Relaxed structures from a DFT study of interstitial P in GaP (F-43m)

They can include metastable forms and reference structures, such as a clean host or a free molecule. Learned potentials proposed many of the starting structures, and made any amorphous part.

A periodic cell (Ga128P129, charge -1), relaxed in r2SCAN:
257
Lattice="-10.9039 10.9039 10.9039 10.9039 -10.9039 10.9039 10.9039 10.9039 -10.9039" pbc="T T T"
P 9.537 9.544 -6.824
Ga 8.167 8.173 -5.476
Ga 5.455 5.454 -5.447
P 6.764 9.533 -4.154
P 6.818 4.094 -4.082
P 4.094 6.818 -4.08
P 9.529 6.806 -4.123
P 15.003 6.798 -4.118
Ga 13.642 5.34 -2.842
Ga 10.891 8.166 -2.759
Ga 8.107 10.91 -2.827
Ga 5.458 2.741 -2.705
Ga 10.903 2.734 -2.726
Ga 2.731 5.476 -2.698
Ga 8.185 5.459 -2.724
Ga 5.468 8.176 -2.722
Ga 2.731 10.901 -2.725
Ga 5.449 13.634 -2.728
Ga 2.729 16.345 -2.703
P 12.273 6.667 -1.548
P 9.453 9.578 -1.501
P 1.365 1.371 -1.352
P 6.825 1.372 -1.351
P 12.268 1.369 -1.366
P 17.715 1.363 -1.355
P 9.552 4.108 -1.353
P 14.999 4.078 -1.382
P 4.098 9.54 -1.365
P 6.816 12.268 -1.382
P 1.361 17.716 -1.354
P 4.099 4.108 -1.345
P 1.359 6.83 -1.349
P 6.847 6.833 -1.347
P 1.367 12.234 -1.332
P 4.093 14.985 -1.348
Ga 13.669 8.103 -0.335
Ga -0.001 0.005 0.004
Ga 5.457 0.006 0.003
Ga 10.914 0.008 0.007
Ga 16.346 0.006 0.006
Ga 2.731 2.737 0.005
Ga 8.188 2.742 0.002
Ga 13.628 2.74 -0.006
Ga -0.007 5.464 0.008
Ga 5.477 5.467 0.006
Ga 10.931 5.492 0.002
Ga 16.319 5.474 0.013
Ga 2.734 8.183 0.002
Ga 8.245 8.21 0.004
Ga -0.009 10.884 0.014
Ga 5.467 10.902 -0.008
Ga 2.73 13.618 0.01
Ga -0.003 16.35 0.004
P 11.763 9.105 0.433
P 14.923 6.872 1.307
P 1.362 -1.362 1.363
P 6.82 -1.36 1.363
P 12.266 -1.362 1.363
P 17.712 -1.36 1.363
P 4.093 1.369 1.365
P 9.548 1.372 1.364
P 14.984 1.372 1.363
P 1.362 4.1 1.363
P 6.83 4.1 1.372
P 12.266 4.098 1.363
P 17.702 4.1 1.354
P 4.102 6.825 1.362
P 9.61 6.872 1.419
P 1.362 9.528 1.363
P 6.83 9.54 1.357
P 4.1 12.255 1.363
P 1.362 14.985 1.363
Ga 10.913 -2.727 2.725
Ga 2.726 0.005 2.722
Ga 8.186 0.006 2.72
Ga 13.618 0.008 2.719
Ga 19.076 0.006 2.723
Ga -0.006 2.737 2.721
Ga 5.462 2.736 2.719
Ga 10.905 2.74 2.733
Ga 16.345 2.742 2.724
Ga 2.732 5.464 2.718
Ga 8.214 5.474 2.714
Ga 13.602 5.492 2.725
Ga -0.009 8.183 2.725
Ga 5.472 8.178 2.729
Ga 2.733 10.884 2.712
Ga 8.19 10.896 2.717
Ga -0.006 13.618 2.717
Ga 5.463 13.621 2.723
Ga 2.728 16.35 2.723
Ga -0.002 19.082 2.723
Ga 10.864 8.103 3.062
P 12.268 -4.09 4.096
P 4.088 -1.364 4.08
P 9.555 -1.358 4.077
P 14.97 -1.364 4.069
P 1.359 1.371 4.078
P 6.817 1.363 4.081
P 12.264 1.369 4.092
P 17.707 1.371 4.077
P -1.375 4.108 4.071
P 4.095 4.1 4.077
P 9.533 4.078 4.109
P 14.981 4.108 4.079
P 1.365 6.83 4.076
P 6.823 6.81 4.096
P -1.374 9.54 4.092
P 4.099 9.537 4.087
P 1.358 12.234 4.058
P -4.091 12.268 4.109
P 6.829 12.264 4.086
P -1.368 14.985 4.075
P 4.095 14.981 4.075
P 1.364 17.716 4.081
P 9.464 9.571 4.192
P 12.259 6.667 4.275
Ga 2.728 -2.73 5.445
Ga 8.198 -2.727 5.428
Ga -0.003 0.006 5.442
Ga 5.454 0.002 5.435
Ga 16.324 0.004 5.416
Ga -2.734 2.741 5.431
Ga 2.728 2.739 5.429
Ga -0.006 5.476 5.425
Ga -2.743 8.176 5.448
Ga 2.73 8.181 5.45
Ga 2.73 13.582 5.402
Ga -0.004 16.345 5.43
Ga 10.905 -5.451 5.46
Ga 13.631 -2.726 5.458
Ga 10.905 0.004 5.456
Ga 8.173 2.718 5.456
Ga 13.629 2.734 5.453
Ga 5.456 5.454 5.451
Ga 8.133 8.169 5.51
Ga -0.006 10.901 5.452
Ga 5.463 10.897 5.451
Ga -2.725 13.634 5.455
Ga 10.89 5.34 5.568
Ga -5.382 10.91 5.553
P 1.354 14.922 6.733
P 9.539 -4.087 6.814
P 1.361 -1.362 6.799
P 6.84 -1.363 6.773
P 12.266 -1.362 6.818
P -1.375 1.382 6.783
P 4.093 1.377 6.785
P 9.535 1.355 6.827
P 14.991 1.365 6.81
P -4.094 4.094 6.808
P 1.365 4.125 6.768
P 6.813 4.088 6.819
P -6.804 6.806 6.849
P -1.369 6.818 6.807
P 4.089 6.817 6.817
P 9.529 6.798 6.844
P 1.363 9.542 6.812
P -6.805 12.286 6.848
P -1.362 12.268 6.821
P 4.093 12.259 6.804
P 12.263 -6.779 6.862
P 12.274 4.018 6.897
P -4.039 9.533 6.88
P 6.789 9.541 6.857
Ga 5.495 -2.735 8.121
Ga 2.728 0.016 8.143
Ga -0.004 2.778 8.113
Ga 10.9 -8.165 8.202
Ga 8.173 -5.45 8.179
Ga 10.899 -2.723 8.18
Ga 8.166 -0.006 8.179
Ga 5.446 2.724 8.173
Ga 10.898 2.678 8.228
Ga 8.167 5.446 8.199
Ga -2.73 5.454 8.174
Ga 2.723 5.452 8.17
Ga -5.443 8.173 8.202
Ga -0.002 8.178 8.172
Ga 5.431 8.177 8.203
Ga 10.9 8.174 8.185
Ga -8.176 10.91 8.188
Ga -2.695 10.908 8.214
Ga 2.724 10.908 8.175
Ga 8.175 10.905 8.196
Ga 5.455 13.622 8.174
P 4.164 -1.333 9.438
P 1.384 1.457 9.449
P 6.806 -4.094 9.535
P 9.529 -1.367 9.543
P 6.8 1.36 9.544
P -1.363 4.092 9.529
P 4.088 4.091 9.538
P 1.361 6.814 9.534
P 9.541 9.54 9.55
P 9.534 -6.804 9.553
P 9.534 4.077 9.556
P -4.08 6.81 9.556
P 6.805 6.813 9.556
P -6.812 9.544 9.55
P -1.342 9.539 9.561
P 4.073 9.546 9.553
Ga -0.079 0.135 10.676
Ga 8.166 -8.168 10.911
Ga 8.157 -2.725 10.901
Ga 5.438 -0.007 10.914
Ga -2.716 2.717 10.898
Ga 2.722 2.737 10.905
Ga 8.165 2.717 10.908
Ga -5.445 5.445 10.912
Ga 5.445 5.447 10.909
Ga -0.001 5.451 10.896
Ga -8.177 8.178 10.907
Ga -2.717 8.177 10.912
Ga 2.716 8.177 10.905
Ga 8.174 8.179 10.909
P 9.536 -9.534 12.265
P 9.526 -4.079 12.268
P 6.798 -1.364 12.274
P -1.339 1.357 12.254
P 4.064 1.357 12.281
P 9.528 1.351 12.268
P -4.079 4.08 12.263
P 1.362 4.098 12.267
P 6.804 4.08 12.271
P -6.813 6.812 12.266
P -1.355 6.812 12.269
P 4.079 6.812 12.266
P 9.537 6.812 12.268
P 1.866 -1.799 13.197
Ga 8.152 -5.437 13.624
Ga 5.383 -2.693 13.627
Ga 8.161 -0.002 13.638
Ga 0.003 2.737 13.629
Ga 5.441 2.717 13.637
Ga -2.72 5.447 13.625
Ga 8.17 5.445 13.622
Ga 2.725 5.451 13.639
Ga -5.449 8.179 13.625
Ga 5.442 8.177 13.622
Ga 2.804 0.135 13.858
P 6.782 -4.071 14.977
P -1.364 4.091 14.996
P 4.087 4.092 15.005
P -4.08 6.813 14.978
P 6.805 6.81 14.978
P 4.176 -1.326 15.132
P 1.341 1.457 15.085
Ga -5.442 5.446 16.335
Ga 5.443 -5.445 16.354
Ga 2.738 -2.738 16.389
Ga -0.004 0.016 16.391
Ga -2.722 2.724 16.361
Ga 2.729 2.778 16.421
P 1.363 -1.362 17.735
P -1.368 1.377 17.749
P -4.088 4.088 17.715
